Relaxed structures from a DFT study of these cases:
- a Si dangling bond (backed by three C) with added F near the interface of Al2O3 on 4H-SiC(0001)
- a Si dangling bond (backed by three C) near the interface of Al2O3 on 4H-SiC(0001)

They can include metastable forms and reference structures, such as a clean host or a free molecule. Learned potentials proposed many of the starting structures, and made any amorphous part.

A periodic cell (Al50C75FH4O81Si75, net moment 1 μB), relaxed in r2SCAN:
286
Lattice="11.0974 0 0 -0.4268 11.0892 0 0.2194 0.2714 24.2736" pbc="T T T"
C 8.184 0.77 0.113
C 5.609 9.601 0.144
C 10.328 3.044 0.21
C 7.315 3.72 0.203
C 4.284 4.402 0.161
C 6.492 6.627 0.21
C 3.44 7.474 0.242
C 0.447 8.172 0.203
C 0.067 0.05 0.301
C 5.177 1.485 0.301
C 1.296 5.189 0.344
C 8.689 8.884 0.252
C 2.599 10.437 0.271
C 2.216 2.295 0.363
C 9.466 5.951 0.419
Si 4.749 6.152 0.744
Si 6.492 0.238 0.788
Si 8.607 2.495 0.782
Si 5.61 3.238 0.831
Si 1.713 6.96 0.819
Si 6.906 8.372 0.773
Si 3.953 9.172 0.849
Si 0.46 1.805 0.88
Si 7.736 5.422 0.892
Si 0.887 9.853 0.899
Si 9.003 10.655 0.852
Si 3.496 1.035 0.97
Si 2.64 4.011 0.985
Si 10.709 4.707 1.038
Si 9.924 7.67 0.985
C 6.471 0.273 2.711
C 8.597 2.504 2.713
C 5.603 3.239 2.739
C 4.75 6.188 2.689
C 1.772 6.888 2.713
C 6.929 8.414 2.698
C 3.949 9.168 2.708
C 9.024 10.65 2.747
C 3.474 1.016 2.815
C 0.49 1.766 2.774
C 2.622 3.968 2.83
C 7.739 5.449 2.779
C 9.896 7.684 2.841
C 0.949 9.859 2.826
C 10.725 4.713 2.87
Si 5.221 7.909 3.331
Si 2.286 8.585 3.282
Si 1.758 0.525 3.429
Si 9.859 1.288 3.391
Si 6.892 2.006 3.357
Si 3.917 2.743 3.429
Si 9.001 4.215 3.425
Si 6.03 4.963 3.379
Si 3.068 5.689 3.389
Si 0.078 6.453 3.442
Si 8.175 7.18 3.402
Si 10.285 9.425 3.44
Si 7.313 10.144 3.374
Si 4.347 10.876 3.392
Si 0.909 3.479 3.459
C 2.548 8.341 5.149
C 5.223 7.899 5.25
C 1.737 0.624 5.301
C 9.825 1.325 5.286
C 6.869 2.02 5.271
C 3.908 2.722 5.313
C 0.897 3.518 5.335
C 9.008 4.25 5.314
C 6.037 4.966 5.279
C 3.1 5.611 5.285
C 0.092 6.489 5.323
C 8.171 7.194 5.296
C 10.11 9.479 5.307
C 7.241 10.166 5.276
C 4.298 10.879 5.287
F 1.269 9.024 5.525
Si 6.423 0.306 5.914
Si 3.446 1.017 5.935
Si 8.56 2.536 5.93
Si 5.605 3.251 5.92
Si 2.627 3.935 5.939
Si 10.718 4.755 5.942
Si 7.732 5.48 5.925
Si 4.775 6.186 5.918
Si 1.847 6.782 5.938
Si 9.864 7.727 5.932
Si 6.899 8.429 5.917
Si 4.012 9.154 5.94
Si 8.912 10.712 5.945
Si 0.427 1.806 5.966
Si 0.417 10.362 6.174
C 6.419 0.309 7.803
C 3.444 1.048 7.817
C 8.556 2.536 7.824
C 5.601 3.274 7.809
C 2.612 4 7.824
C 10.707 4.76 7.826
C 7.729 5.497 7.808
C 4.747 6.224 7.809
C 1.767 6.954 7.809
C 9.857 7.726 7.809
C 6.862 8.442 7.808
C 3.881 9.18 7.818
C 8.951 10.685 7.838
C 0.459 1.824 7.855
C 0.869 9.947 7.916
Si 5.155 1.549 8.435
Si 4.32 4.499 8.444
Si 9.431 6.006 8.449
Si 11.095 0.096 8.474
Si 8.106 0.811 8.463
Si 2.173 2.287 8.467
Si 10.265 3.034 8.457
Si 7.299 3.791 8.463
Si 1.323 5.227 8.462
Si 6.454 6.717 8.459
Si 3.465 7.452 8.454
Si 0.468 8.193 8.451
Si 8.561 8.953 8.455
Si 5.59 9.674 8.469
Si 2.591 10.424 8.464
C 5.16 1.565 10.307
C 10.251 3.011 10.338
C 4.317 4.5 10.34
C 9.444 6.018 10.321
C 6.455 6.716 10.348
C 0.474 8.172 10.349
C 8.562 8.954 10.333
C 8.096 0.804 10.357
C 2.185 2.29 10.375
C 7.306 3.814 10.378
C 1.32 5.217 10.366
C 3.447 7.453 10.353
C 5.575 9.667 10.374
C 2.601 10.435 10.37
C 10.697 11.149 10.363
Si 0.457 1.788 10.932
Si 8.536 2.525 10.915
Si 5.608 3.28 10.933
Si 8.974 10.676 10.936
Si 6.388 0.309 10.993
Si 3.475 1.076 10.974
Si 2.615 4.014 10.957
Si 10.679 4.748 10.954
Si 7.775 5.555 11.042
Si 4.753 6.23 10.953
Si 1.742 6.932 10.971
Si 9.848 7.737 10.97
Si 6.864 8.435 11.01
Si 3.865 9.175 10.967
Si 0.889 9.9 10.958
H 0.499 1.768 12.407
H 4.718 6.204 12.444
O 10.583 4.697 12.539
O 6.165 0.351 12.623
O 8.418 2.472 12.576
O 5.597 3.209 12.605
O 2.766 4.031 12.638
O 1.828 6.882 12.635
O 9.74 7.911 12.625
O 6.899 8.295 12.609
O 3.743 9.257 12.622
O 0.876 9.693 12.605
O 9.041 10.748 12.572
O 3.622 1.164 12.652
O 8 5.711 12.676
Al 4.237 10.834 13.485
Al 4.001 2.914 13.573
Al 8.11 7.444 13.567
Al 9.344 4.14 13.662
Al 2.002 8.501 13.678
Al 10.163 9.454 13.699
Al 9.559 1.07 13.765
Al 6.896 2.388 13.767
Al 2.547 5.444 13.931
O 10.315 2.65 14.14
O 10.487 11.147 14.411
O 7.956 1.05 14.616
O 5.141 1.972 14.646
O 7.73 3.793 14.604
O 8.696 8.926 14.627
O 2.712 10.165 14.607
O 3.93 4.414 14.733
O 2.873 7.106 14.731
O 0.466 8.771 14.781
O 2.039 1.717 14.875
Al 1.099 11.09 14.876
O 1.259 4.578 14.961
Al 0.701 2.831 15.051
O 9.755 5.263 15.052
O 5.149 10.478 15.144
O 7.61 6.84 15.244
Al 7.935 5.158 15.736
Al 6.688 11.19 15.784
Al 0.131 5.516 15.98
Al 3.823 9.629 16.073
Al 8.144 8.395 16.227
Al 4.746 1.391 16.251
Al 4.444 4.414 16.417
Al 2.842 7.178 16.49
O 10.955 2.405 16.626
O 0.977 6.905 16.638
Al 0.373 8.631 16.605
O 0.59 10.702 16.619
O 6.233 4.403 16.765
O 4.533 8.014 16.825
O 6.403 1.392 16.901
O 2.314 8.9 16.855
O 7.368 10.022 16.902
O 3.47 11.138 17.032
O 4.058 2.792 17.133
O 9.703 8.466 17.154
O 8.886 5.073 17.32
O 3.255 5.549 17.267
Al 0.23 0.967 17.568
O 0.343 4.715 17.636
Al 6.853 2.961 17.689
Al 10.036 3.579 17.746
O 7.293 7.451 17.721
Al 1.917 10.461 17.86
O 8.531 2.633 18.091
Al 5.627 7.778 18.208
O 1.845 1.125 18.382
Al 1.88 5.178 18.408
Al 8.648 6.486 18.363
O 9.656 11.221 18.538
Al 3.292 2.127 18.574
O 0.585 9.075 18.612
Al 7.128 10.311 18.686
O 5.547 9.485 18.884
Al 9.905 9.081 18.976
O 10.645 2.601 19.212
O 2.391 3.568 19.199
Al 9.155 1.462 19.398
O 6.167 3.458 19.355
O 9.834 7.24 19.423
O 2.684 10.024 19.363
O 4.611 1.189 19.466
O 5.362 6.454 19.513
O 7.377 0.811 19.556
O 8.192 9.294 19.61
O 1.695 6.441 19.678
Al 4.308 10.471 19.662
O 8.14 5.509 19.765
Al 1.788 8.416 19.82
Al 6.479 5.114 19.938
Al 1.026 2.82 20.091
Al 5.935 2.038 20.444
O 3.407 8.138 20.565
Al 9.445 6.277 20.92
O 10.22 9.702 20.939
O 1.525 1.356 21.039
Al 4.427 6.891 21.062
O 9.637 1.168 21.203
O 0.673 4.165 21.16
Al 1.506 5.795 21.415
Al 8.536 9.176 21.402
O 4.528 10.33 21.427
Al 11.168 0.257 21.494
O 1.381 9.059 21.512
O 4.434 2.543 21.595
O 3.426 5.461 21.591
O 11.031 6.829 21.738
O 8.298 7.388 21.71
O 7.215 2.331 21.786
O 6.452 5.139 21.777
O 5.747 7.877 21.838
O 9.256 4.675 22.009
Al 3.041 9.321 22.017
O 7.295 10.359 21.951
Al 2.999 1.422 22.113
Al 8.275 0.94 22.375
Al 7.663 3.948 22.512
Al 0.01 8.51 22.528
Al 5.781 9.597 22.457
Al 3.943 4.049 22.602
Al 6.896 6.777 22.557
Al 10.849 4.167 22.715
O 2.759 10.937 23.021
O 0.416 0.303 23.149
O 3.53 8.004 23.082
O 9.386 9.134 23.111
O 2.61 2.794 23.163
O 1.238 5.207 23.195
H 5.368 1.752 23.481
H 9.74 6.275 23.605

A periodic cell (Al50C75FH4O81Si75, charge -1), relaxed in r2SCAN:
286
Lattice="11.0974 0 0 -0.4268 11.0892 0 0.2194 0.2714 24.2736" pbc="T T T"
C 8.187 0.769 0.111
C 5.61 9.6 0.145
C 10.33 3.042 0.207
C 7.315 3.72 0.2
C 4.283 4.401 0.162
C 6.493 6.627 0.211
C 3.442 7.472 0.241
C 0.451 8.169 0.202
C 8.692 8.882 0.249
C 0.07 0.048 0.298
C 5.181 1.484 0.295
C 1.297 5.188 0.347
C 2.6 10.435 0.27
C 2.216 2.293 0.363
C 9.467 5.946 0.415
Si 6.494 0.237 0.793
Si 8.607 2.494 0.783
Si 5.611 3.236 0.833
Si 4.75 6.151 0.75
Si 1.715 6.959 0.827
Si 6.908 8.372 0.779
Si 0.461 1.802 0.885
Si 7.738 5.42 0.895
Si 3.954 9.17 0.853
Si 0.888 9.852 0.903
Si 9.006 10.653 0.856
Si 3.5 1.033 0.968
Si 2.639 4.008 0.993
Si 10.71 4.703 1.043
Si 9.925 7.665 0.986
C 6.474 0.272 2.711
C 8.597 2.504 2.705
C 5.604 3.238 2.738
C 4.75 6.187 2.69
C 1.773 6.888 2.716
C 6.931 8.413 2.699
C 3.948 9.166 2.71
C 9.026 10.648 2.743
C 3.48 1.015 2.805
C 0.491 1.764 2.771
C 2.621 3.966 2.833
C 7.74 5.447 2.778
C 9.899 7.677 2.833
C 0.949 9.858 2.82
C 10.726 4.708 2.872
Si 5.221 7.909 3.338
Si 2.282 8.588 3.295
Si 1.764 0.524 3.435
Si 9.859 1.288 3.394
Si 6.895 2.004 3.36
Si 3.917 2.739 3.432
Si 9.002 4.212 3.428
Si 6.03 4.961 3.382
Si 3.067 5.688 3.396
Si 0.078 6.45 3.446
Si 8.179 7.179 3.406
Si 10.286 9.419 3.445
Si 7.319 10.145 3.386
Si 4.349 10.876 3.395
Si 0.908 3.47 3.475
C 2.53 8.355 5.157
C 1.761 0.621 5.282
C 9.808 1.336 5.27
C 6.867 2.022 5.272
C 3.909 2.723 5.315
C 0.89 3.496 5.345
C 9.006 4.251 5.315
C 6.036 4.966 5.28
C 3.096 5.611 5.288
C 0.091 6.482 5.324
C 8.171 7.192 5.298
C 5.225 7.901 5.252
C 10.107 9.457 5.29
C 7.256 10.17 5.281
C 4.305 10.879 5.288
F 1.262 9.032 5.54
Si 6.431 0.302 5.914
Si 3.444 1.013 5.931
Si 8.56 2.534 5.927
Si 5.603 3.249 5.92
Si 2.617 3.928 5.938
Si 10.722 4.743 5.943
Si 7.733 5.481 5.925
Si 4.773 6.188 5.917
Si 1.843 6.788 5.937
Si 9.867 7.728 5.93
Si 6.905 8.436 5.916
Si 4.006 9.155 5.938
Si 0.414 1.737 5.997
Si 8.96 10.722 5.965
Si 0.362 10.418 6.208
C 6.416 0.311 7.805
C 3.443 1.047 7.819
C 8.558 2.536 7.826
C 5.602 3.274 7.811
C 2.616 4 7.825
C 10.705 4.765 7.828
C 7.73 5.497 7.81
C 4.748 6.225 7.81
C 1.769 6.948 7.81
C 9.86 7.729 7.811
C 6.864 8.439 7.81
C 3.889 9.178 7.818
C 0.465 1.854 7.881
C 0.892 9.927 7.933
C 8.928 10.68 7.855
Si 11.1 0.098 8.401
Si 5.152 1.547 8.432
Si 4.32 4.5 8.438
Si 9.434 6.01 8.445
Si 3.464 7.454 8.45
Si 8.103 0.808 8.465
Si 2.172 2.29 8.469
Si 10.27 3.04 8.463
Si 7.302 3.79 8.459
Si 1.324 5.223 8.457
Si 6.455 6.717 8.456
Si 0.477 8.196 8.452
Si 8.561 8.955 8.456
Si 5.594 9.674 8.466
Si 2.59 10.417 8.465
C 5.163 1.566 10.309
C 10.248 3.013 10.346
C 4.317 4.501 10.339
C 9.445 6.017 10.323
C 6.457 6.717 10.35
C 8.563 8.951 10.338
C 10.697 11.148 10.341
C 8.096 0.807 10.364
C 2.189 2.29 10.382
C 7.306 3.816 10.379
C 1.321 5.215 10.366
C 3.447 7.454 10.352
C 0.474 8.169 10.357
C 5.577 9.667 10.378
C 2.607 10.438 10.378
Si 0.455 1.778 10.919
Si 8.536 2.526 10.913
Si 5.61 3.281 10.925
Si 4.753 6.231 10.948
Si 0.883 9.908 10.945
Si 8.986 10.679 10.922
Si 6.39 0.31 10.992
Si 3.477 1.078 10.975
Si 2.615 4.013 10.952
Si 10.68 4.747 10.954
Si 7.777 5.554 11.039
Si 1.741 6.931 10.967
Si 9.85 7.736 10.969
Si 6.866 8.436 11.01
Si 3.865 9.176 10.964
H 0.495 1.76 12.398
H 4.715 6.204 12.442
O 10.589 4.704 12.543
O 6.164 0.35 12.626
O 8.419 2.477 12.581
O 5.604 3.214 12.602
O 2.772 4.035 12.638
O 1.832 6.88 12.637
O 9.74 7.909 12.63
O 6.898 8.291 12.612
O 3.739 9.252 12.626
O 0.874 9.703 12.604
O 9.046 10.748 12.566
O 3.628 1.17 12.661
O 8.004 5.706 12.679
Al 4.233 10.834 13.477
Al 4.015 2.925 13.562
Al 8.114 7.444 13.562
Al 9.342 4.143 13.652
Al 2.007 8.507 13.664
Al 10.157 9.463 13.685
Al 9.557 1.075 13.752
Al 6.897 2.391 13.764
Al 2.548 5.449 13.919
O 10.311 2.654 14.143
O 10.472 11.15 14.42
O 7.956 1.053 14.616
O 7.729 3.795 14.609
O 8.696 8.929 14.627
O 2.714 10.163 14.609
O 5.147 1.99 14.651
O 3.932 4.421 14.731
O 2.875 7.108 14.73
O 0.47 8.788 14.779
O 2.027 1.699 14.891
Al 1.088 11.071 14.866
Al 0.7 2.825 15.047
O 1.264 4.574 14.96
O 9.756 5.263 15.052
O 5.144 10.491 15.148
O 7.613 6.842 15.245
Al 7.942 5.161 15.732
Al 6.688 11.195 15.782
Al 0.135 5.513 15.974
Al 3.819 9.632 16.071
Al 4.743 1.388 16.244
Al 8.144 8.397 16.223
Al 4.441 4.412 16.414
Al 2.839 7.178 16.486
O 10.952 2.408 16.629
O 0.973 6.908 16.628
Al 0.37 8.634 16.599
O 0.584 10.692 16.62
O 6.227 4.405 16.77
O 4.532 8.015 16.824
O 6.399 1.392 16.903
O 2.314 8.899 16.859
O 7.366 10.024 16.9
O 3.467 11.139 17.036
O 4.054 2.79 17.131
O 9.701 8.467 17.156
O 8.884 5.076 17.32
O 3.252 5.55 17.267
Al 0.227 0.961 17.555
O 0.343 4.719 17.635
Al 6.848 2.963 17.689
Al 10.035 3.582 17.746
O 7.289 7.453 17.721
Al 1.914 10.459 17.861
O 8.527 2.637 18.089
Al 5.624 7.779 18.209
O 1.837 1.122 18.378
Al 1.879 5.176 18.409
Al 8.644 6.488 18.362
O 9.651 11.23 18.532
Al 3.287 2.122 18.57
O 0.584 9.072 18.614
Al 7.127 10.313 18.684
O 5.545 9.487 18.883
Al 9.905 9.079 18.98
O 10.636 2.614 19.22
O 2.387 3.564 19.196
Al 9.152 1.467 19.397
O 6.163 3.459 19.357
O 9.832 7.238 19.422
O 2.68 10.027 19.366
O 4.608 1.189 19.466
O 5.359 6.457 19.516
O 7.376 0.812 19.553
O 8.19 9.293 19.607
O 1.695 6.439 19.679
Al 4.306 10.471 19.664
O 8.136 5.51 19.762
Al 1.788 8.415 19.822
Al 6.475 5.116 19.94
Al 1.021 2.823 20.093
Al 5.928 2.042 20.448
O 3.409 8.14 20.561
Al 9.443 6.275 20.921
O 10.218 9.707 20.925
O 1.522 1.357 21.034
Al 4.426 6.895 21.073
O 9.634 1.169 21.2
O 0.675 4.167 21.162
Al 1.507 5.795 21.42
Al 8.539 9.177 21.403
O 4.531 10.327 21.426
Al 11.164 0.258 21.492
O 1.379 9.052 21.513
O 4.431 2.544 21.594
O 3.426 5.46 21.59
O 11.03 6.828 21.735
O 8.297 7.388 21.707
O 7.215 2.332 21.782
O 6.453 5.141 21.776
O 5.751 7.879 21.837
O 7.296 10.359 21.947
O 9.257 4.674 22.002
Al 3.04 9.322 22.02
Al 2.993 1.423 22.116
Al 8.275 0.94 22.379
Al 7.663 3.949 22.514
Al 0.016 8.502 22.539
Al 5.783 9.598 22.463
Al 3.94 4.05 22.608
Al 6.898 6.778 22.562
Al 10.85 4.169 22.72
O 2.757 10.936 23.015
O 0.417 0.303 23.144
O 3.532 7.997 23.076
O 9.39 9.132 23.104
O 2.606 2.798 23.16
O 1.239 5.211 23.195
H 5.379 1.752 23.475
H 9.737 6.266 23.601

A periodic cell (Al50C75FH4O81Si75, charge +1), relaxed in r2SCAN:
286
Lattice="11.0974 0 0 -0.4268 11.0892 0 0.2194 0.2714 24.2736" pbc="T T T"
C 8.185 0.771 0.118
C 5.609 9.602 0.145
C 10.325 3.049 0.21
C 7.316 3.721 0.207
C 4.285 4.404 0.162
C 6.493 6.629 0.208
C 3.44 7.477 0.243
C 0.448 8.18 0.2
C 0.069 0.057 0.305
C 5.175 1.485 0.314
C 1.294 5.19 0.336
C 8.689 8.889 0.252
C 2.603 10.441 0.275
C 2.217 2.299 0.368
C 9.465 5.958 0.421
Si 4.75 6.154 0.739
Si 6.492 0.237 0.787
Si 8.606 2.496 0.781
Si 5.611 3.241 0.83
Si 1.71 6.961 0.803
Si 6.909 8.374 0.764
Si 3.955 9.173 0.849
Si 0.459 1.814 0.875
Si 7.736 5.425 0.888
Si 0.892 9.859 0.893
Si 9.006 10.658 0.85
Si 3.492 1.038 0.981
Si 2.642 4.018 0.982
Si 10.707 4.713 1.03
Si 9.925 7.678 0.98
C 6.472 0.269 2.715
C 8.595 2.504 2.721
C 5.603 3.24 2.742
C 4.752 6.19 2.688
C 1.765 6.878 2.699
C 6.939 8.415 2.691
C 3.949 9.162 2.714
C 3.467 1.021 2.836
C 0.485 1.783 2.774
C 2.623 3.978 2.832
C 7.74 5.453 2.78
C 9.901 7.693 2.844
C 0.961 9.866 2.831
C 9.037 10.651 2.757
C 10.718 4.721 2.867
Si 5.238 7.905 3.323
Si 2.283 8.559 3.262
Si 1.741 0.549 3.434
Si 9.861 1.294 3.39
Si 6.889 2.004 3.356
Si 3.917 2.754 3.428
Si 0.907 3.499 3.449
Si 8.997 4.217 3.422
Si 6.03 4.964 3.376
Si 3.067 5.701 3.382
Si 0.075 6.456 3.437
Si 8.182 7.182 3.398
Si 10.311 9.428 3.422
Si 7.321 10.141 3.363
Si 4.346 10.87 3.393
C 2.566 8.285 5.135
C 5.304 7.875 5.243
C 1.661 0.715 5.335
C 9.835 1.323 5.301
C 6.861 2.012 5.271
C 3.897 2.747 5.314
C 0.892 3.576 5.329
C 9.001 4.244 5.314
C 6.036 4.964 5.279
C 3.083 5.684 5.286
C 0.069 6.493 5.323
C 8.203 7.195 5.295
C 10.223 9.472 5.322
C 7.275 10.155 5.272
C 4.291 10.851 5.288
F 1.857 9.582 5.47
Si 6.425 0.295 5.91
Si 3.438 1.038 5.937
Si 8.546 2.532 5.934
Si 5.605 3.252 5.921
Si 2.624 3.982 5.939
Si 10.697 4.772 5.948
Si 7.733 5.479 5.925
Si 4.786 6.19 5.918
Si 9.877 7.716 5.944
Si 6.94 8.416 5.919
Si 4.09 9.078 5.916
Si 8.924 10.703 5.932
Si 0.41 1.907 5.957
Si 1.779 6.83 5.968
Si 0.529 10.288 6.12
C 6.42 0.303 7.797
C 3.442 1.052 7.811
C 0.443 1.817 7.842
C 8.547 2.536 7.824
C 5.595 3.273 7.808
C 2.603 4.012 7.824
C 10.699 4.76 7.831
C 7.724 5.497 7.808
C 4.744 6.225 7.808
C 1.748 6.964 7.83
C 9.85 7.724 7.812
C 6.868 8.444 7.807
C 3.876 9.165 7.794
C 8.974 10.687 7.821
C 0.839 9.963 7.88
Si 5.157 1.549 8.434
Si 4.316 4.501 8.449
Si 2.596 10.428 8.448
Si 11.086 0.107 8.52
Si 8.105 0.812 8.457
Si 2.17 2.292 8.462
Si 10.25 3.036 8.464
Si 7.291 3.792 8.468
Si 1.312 5.231 8.476
Si 9.421 6.003 8.459
Si 6.451 6.717 8.464
Si 3.462 7.448 8.459
Si 0.446 8.192 8.461
Si 8.561 8.951 8.459
Si 5.587 9.669 8.465
C 8.095 0.801 10.348
C 5.158 1.563 10.301
C 10.247 3.012 10.339
C 4.312 4.501 10.342
C 9.439 6.021 10.326
C 6.451 6.718 10.347
C 0.469 8.18 10.348
C 8.559 8.958 10.331
C 2.595 10.43 10.348
C 2.181 2.293 10.366
C 7.3 3.814 10.381
C 1.313 5.218 10.373
C 3.443 7.452 10.351
C 5.57 9.665 10.364
C 10.698 11.15 10.375
Si 0.458 1.799 10.941
Si 8.53 2.524 10.919
Si 5.602 3.278 10.941
Si 8.965 10.676 10.946
Si 6.383 0.307 10.989
Si 3.473 1.074 10.965
Si 2.611 4.017 10.963
Si 10.671 4.751 10.962
Si 7.768 5.558 11.049
Si 4.75 6.231 10.957
Si 1.739 6.934 10.976
Si 9.842 7.74 10.977
Si 6.857 8.436 11.009
Si 3.863 9.173 10.964
Si 0.893 9.897 10.967
H 0.505 1.771 12.412
H 4.716 6.207 12.447
O 10.57 4.697 12.543
O 6.165 0.347 12.615
O 3.615 1.153 12.638
O 8.412 2.465 12.574
O 5.584 3.201 12.608
O 2.758 4.027 12.639
O 1.821 6.888 12.635
O 9.737 7.916 12.626
O 6.896 8.304 12.606
O 3.745 9.263 12.612
O 0.884 9.694 12.605
O 9.038 10.751 12.574
O 7.985 5.725 12.676
Al 4.241 10.833 13.49
Al 3.98 2.897 13.585
Al 8.099 7.448 13.573
Al 9.346 4.133 13.679
Al 1.998 8.497 13.69
Al 10.164 9.449 13.715
Al 9.559 1.065 13.777
Al 6.891 2.383 13.771
Al 2.549 5.438 13.943
O 10.318 2.644 14.138
O 10.496 11.145 14.405
O 7.953 1.047 14.616
O 5.131 1.947 14.639
O 7.728 3.791 14.601
O 8.689 8.928 14.628
O 2.713 10.164 14.603
O 3.927 4.403 14.735
O 2.874 7.102 14.73
O 0.463 8.76 14.781
O 2.051 1.732 14.852
Al 1.11 11.102 14.877
O 1.255 4.58 14.961
Al 0.704 2.834 15.053
O 9.753 5.259 15.059
O 5.157 10.46 15.137
O 7.607 6.839 15.246
Al 7.925 5.156 15.743
Al 6.688 11.183 15.785
Al 0.128 5.517 15.987
Al 3.83 9.624 16.073
Al 8.144 8.393 16.232
Al 4.748 1.392 16.257
Al 4.446 4.414 16.42
Al 2.844 7.176 16.492
O 10.962 2.401 16.624
O 0.981 6.902 16.642
Al 0.377 8.628 16.609
O 0.598 10.711 16.615
O 6.238 4.4 16.76
O 4.534 8.01 16.826
O 2.316 8.9 16.849
O 6.406 1.39 16.897
O 7.371 10.021 16.905
O 3.476 11.135 17.028
O 4.062 2.792 17.134
O 9.707 8.467 17.151
O 8.883 5.068 17.323
O 3.258 5.548 17.265
Al 0.236 0.969 17.577
O 0.343 4.713 17.638
Al 6.859 2.958 17.689
Al 10.039 3.576 17.746
O 7.297 7.45 17.723
Al 1.923 10.462 17.857
O 8.537 2.625 18.09
Al 5.63 7.777 18.207
O 1.853 1.125 18.386
Al 1.881 5.178 18.406
Al 8.652 6.484 18.366
O 9.664 11.213 18.543
Al 3.297 2.131 18.579
O 0.587 9.078 18.609
Al 7.129 10.31 18.688
O 5.55 9.482 18.886
Al 9.906 9.085 18.97
O 10.653 2.59 19.207
O 2.395 3.571 19.201
Al 9.16 1.456 19.398
O 6.174 3.456 19.354
O 9.836 7.244 19.423
O 2.691 10.018 19.357
O 4.615 1.19 19.467
O 5.365 6.451 19.51
O 7.379 0.81 19.561
O 8.196 9.297 19.613
O 1.697 6.442 19.677
Al 4.312 10.472 19.659
O 8.144 5.511 19.771
Al 1.791 8.418 19.817
Al 6.483 5.112 19.936
Al 1.031 2.818 20.089
Al 5.942 2.035 20.442
O 3.405 8.135 20.571
Al 9.448 6.282 20.92
O 1.531 1.356 21.043
O 10.224 9.698 20.953
Al 4.43 6.887 21.052
O 9.642 1.167 21.207
O 0.672 4.164 21.156
Al 1.507 5.795 21.409
Al 8.536 9.178 21.402
O 4.527 10.332 21.426
Al 11.174 0.258 21.496
O 1.385 9.072 21.51
O 4.44 2.543 21.598
O 3.427 5.462 21.593
O 11.036 6.833 21.74
O 8.302 7.392 21.716
O 7.218 2.33 21.792
O 6.452 5.138 21.779
O 5.746 7.876 21.837
O 9.256 4.679 22.015
Al 3.045 9.322 22.013
O 7.294 10.359 21.955
Al 3.006 1.422 22.113
Al 8.277 0.939 22.373
Al 7.664 3.949 22.51
Al 0.008 8.521 22.513
Al 5.779 9.596 22.453
Al 3.949 4.05 22.597
Al 6.896 6.777 22.551
Al 10.848 4.164 22.708
O 2.769 10.941 23.031
O 3.533 8.014 23.087
O 9.386 9.144 23.116
O 0.424 0.314 23.154
O 2.62 2.791 23.171
O 1.237 5.198 23.192
H 5.356 1.749 23.494
H 9.739 6.286 23.607
